Relaxed crystal structures

Ho4CSe3 (Cmmm), relaxed in r2SCAN:
{"group": "Cmmm", "cell": {"a": 8.001, "b": 11.175, "c": 3.865}, "sites": [["Ho", "4g", 0.2897, 0, 0], ["Ho", "4j", 0, 0.2774, 0.5], ["C", "2c", 0.5, 0, 0.5], ["Se", "2d", 0, 0, 0.5], ["Se", "4e", 0.25, 0.25, 0]]}

Mo2CH (P-3m1), relaxed in r2SCAN:
{"group": "P-3m1", "cell": {"a": 3.021, "c": 4.899}, "sites": [["Mo", "2d", "1/3", "2/3", 0.2474], ["C", "1a", 0, 0, 0], ["H", "1b", 0, 0, 0.5]]}

Nb6C5H (C2/m), relaxed in r2SCAN:
{"group": "C2/m", "cell": {"a": 5.483, "b": 9.517, "c": 5.474, "beta": 109.77}, "sites": [["Nb", "4i", 0.2365, 0, 0.2633], ["Nb", "8j", 0.259, 0.325, 0.2537], ["C", "4g", 0, 0.1647, 0], ["C", "2c", 0, 0, 0.5], ["C", "4h", 0, 0.6659, 0.5], ["H", "2b", 0, 0.5, 0]]}

ScMoC2 (R-3m), relaxed in r2SCAN:
{"group": "R-3m", "cell": {"a": 3.119, "c": 15.798}, "sites": [["Sc", "3a", 0, 0, 0], ["Mo", "3b", 0, 0, 0.5], ["C", "6c", 0, 0, 0.2442]]}

ScMoC2 (R-3m), relaxed in r2SCAN:
{"group": "R-3m", "cell": {"a": 3.121, "c": 47.247}, "sites": [["Mo", "3a", 0, 0, 0], ["Mo", "6c", 0, 0, 0.2219], ["Sc", "3b", 0, 0, 0.5], ["Sc", "6c", 0, 0, 0.3896], ["C", "6c", 0, 0, 0.3077], ["C", "6c", 0, 0, 0.0853], ["C", "6c", 0, 0, 0.1367]]}

ScMoC2 (Cm), no spin, relaxed in r2SCAN:
{"group": "Cm", "cell": {"a": 5.411, "b": 3.121, "c": 15.868, "beta": 96.65}, "sites": [["Mo", "2a", 0.02, 0, 0], ["Mo", "2a", 0.2142, 0, 0.6655], ["Mo", "2a", 0.7698, 0, 0.3344], ["Sc", "2a", 0.4912, 0, 0.5], ["Sc", "2a", 0.3852, 0, 0.1693], ["Sc", "2a", 0.6061, 0, 0.8307], ["C", "2a", 0.3066, 0, 0.923], ["C", "2a", 0.6895, 0, 0.0768], ["C", "2a", 0.0801, 0, 0.2559], ["C", "2a", 0.91, 0, 0.744], ["C", "2a", 0.1274, 0, 0.41], ["C", "2a", 0.8548, 0, 0.5899]]}

ScTi3Mo2C6 (R-3m), relaxed in r2SCAN:
{"group": "R-3m", "cell": {"a": 3.065, "c": 46.132}, "sites": [["Ti", "3a", 0, 0, 0], ["Mo", "6c", 0, 0, 0.2244], ["Sc", "3b", 0, 0, 0.5], ["Ti", "6c", 0, 0, 0.3877], ["C", "6c", 0, 0, 0.3062], ["C", "6c", 0, 0, 0.0813], ["C", "6c", 0, 0, 0.1357]]}

Sc3WMo2C6 (Cm), relaxed in r2SCAN:
{"group": "Cm", "cell": {"a": 5.41, "b": 3.122, "c": 15.849, "beta": 96.56}, "sites": [["W", "2a", 0.02, 0, 0], ["Mo", "2a", 0.2271, 0, 0.6659], ["Mo", "2a", 0.7829, 0, 0.3341], ["Sc", "2a", 0.5046, 0, 0.5], ["Sc", "2a", 0.3966, 0, 0.1696], ["Sc", "2a", 0.6171, 0, 0.8304], ["C", "2a", 0.3167, 0, 0.9238], ["C", "2a", 0.7001, 0, 0.0762], ["C", "2a", 0.0916, 0, 0.2557], ["C", "2a", 0.9215, 0, 0.7443], ["C", "2a", 0.1412, 0, 0.41], ["C", "2a", 0.868, 0, 0.5899]]}

Sc4TiTaMo4C10 (R-3m), relaxed in r2SCAN:
{"group": "R-3m", "cell": {"a": 3.114, "c": 78.566}, "sites": [["Ta", "3a", 0, 0, 0], ["Sc", "6c", 0, 0, 0.3675], ["Mo", "6c", 0, 0, 0.2656], ["Mo", "6c", 0, 0, 0.1344], ["Sc", "6c", 0, 0, 0.4343], ["Ti", "3b", 0, 0, 0.5], ["C", "6c", 0, 0, 0.3174], ["C", "6c", 0, 0, 0.0521], ["C", "6c", 0, 0, 0.0832], ["C", "6c", 0, 0, 0.214], ["C", "6c", 0, 0, 0.1824]]}

MgTcC2 (P63/mmc), relaxed in r2SCAN:
{"group": "P6_3/mmc", "cell": {"a": 2.989, "c": 10.706}, "sites": [["Mg", "2a", 0, 0, 0], ["Tc", "2c", "1/3", "2/3", 0.25], ["C", "4f", "1/3", "2/3", 0.638]]}

Sc4TiTaMo4C10 (P-3m1), relaxed in r2SCAN:
{"group": "P-3m1", "cell": {"a": 3.112, "c": 26.228}, "sites": [["Ta", "1a", 0, 0, 0], ["Sc", "2d", "1/3", "2/3", 0.1021], ["Mo", "2d", "1/3", "2/3", 0.7972], ["Sc", "2c", 0, 0, 0.3041], ["Mo", "2d", "1/3", "2/3", 0.4036], ["Ti", "1b", 0, 0, 0.5], ["C", "2d", "1/3", "2/3", 0.9519], ["C", "2c", 0, 0, 0.1559], ["C", "2d", "1/3", "2/3", 0.2493], ["C", "2d", "1/3", "2/3", 0.6427], ["C", "2d", "1/3", "2/3", 0.5474]]}

Sc4TiTaMo4C10 (P2/m), relaxed in r2SCAN:
{"group": "P2/m", "cell": {"a": 5.399, "b": 3.115, "c": 26.2, "beta": 93.83}, "sites": [["Ta", "1a", 0, 0, 0], ["Ta", "1e", 0.5, 0.5, 0], ["Sc", "1g", 0.5, 0, 0.5], ["Sc", "1f", 0, 0.5, 0.5], ["Sc", "2m", 0.3671, 0, 0.1024], ["Sc", "2n", 0.8673, 0.5, 0.1024], ["Ti", "2m", 0.4336, 0, 0.3009], ["Sc", "2n", 0.934, 0.5, 0.3012], ["Mo", "2m", 0.2662, 0, 0.7969], ["Mo", "2n", 0.7651, 0.5, 0.7976], ["Mo", "2m", 0.1355, 0, 0.3997], ["Mo", "2n", 0.6323, 0.5, 0.4002], ["C", "2m", 0.3178, 0, 0.952], ["C", "2n", 0.8175, 0.5, 0.952], ["C", "2m", 0.0503, 0, 0.1564], ["C", "2n", 0.553, 0.5, 0.1568], ["C", "2m", 0.0935, 0, 0.2501], ["C", "2n", 0.5756, 0.5, 0.2518], ["C", "2m", 0.2254, 0, 0.6473], ["C", "2n", 0.7071, 0.5, 0.6492], ["C", "2m", 0.1828, 0, 0.5543], ["C", "2n", 0.6857, 0.5, 0.5544]]}

Sc4TiTaMo4C10 (R3m), relaxed in r2SCAN:
{"group": "R3m", "cell": {"a": 3.119, "c": 78.278}, "sites": [["Sc", "3a", 0, 0, 0], ["Sc", "3a", 0, 0, 0.0666], ["Sc", "3a", 0, 0, 0.1335], ["Sc", "3a", 0, 0, 0.2006], ["Ti", "3a", 0, 0, 0.2658], ["Ta", "3a", 0, 0, 0.6324], ["Mo", "3a", 0, 0, 0.3665], ["Mo", "3a", 0, 0, 0.5002], ["Mo", "3a", 0, 0, 0.7667], ["Mo", "3a", 0, 0, 0.9011], ["C", "3a", 0, 0, 0.3143], ["C", "3a", 0, 0, 0.4179], ["C", "3a", 0, 0, 0.4489], ["C", "3a", 0, 0, 0.5522], ["C", "3a", 0, 0, 0.5838], ["C", "3a", 0, 0, 0.684], ["C", "3a", 0, 0, 0.7151], ["C", "3a", 0, 0, 0.8184], ["C", "3a", 0, 0, 0.8494], ["C", "3a", 0, 0, 0.9488]]}
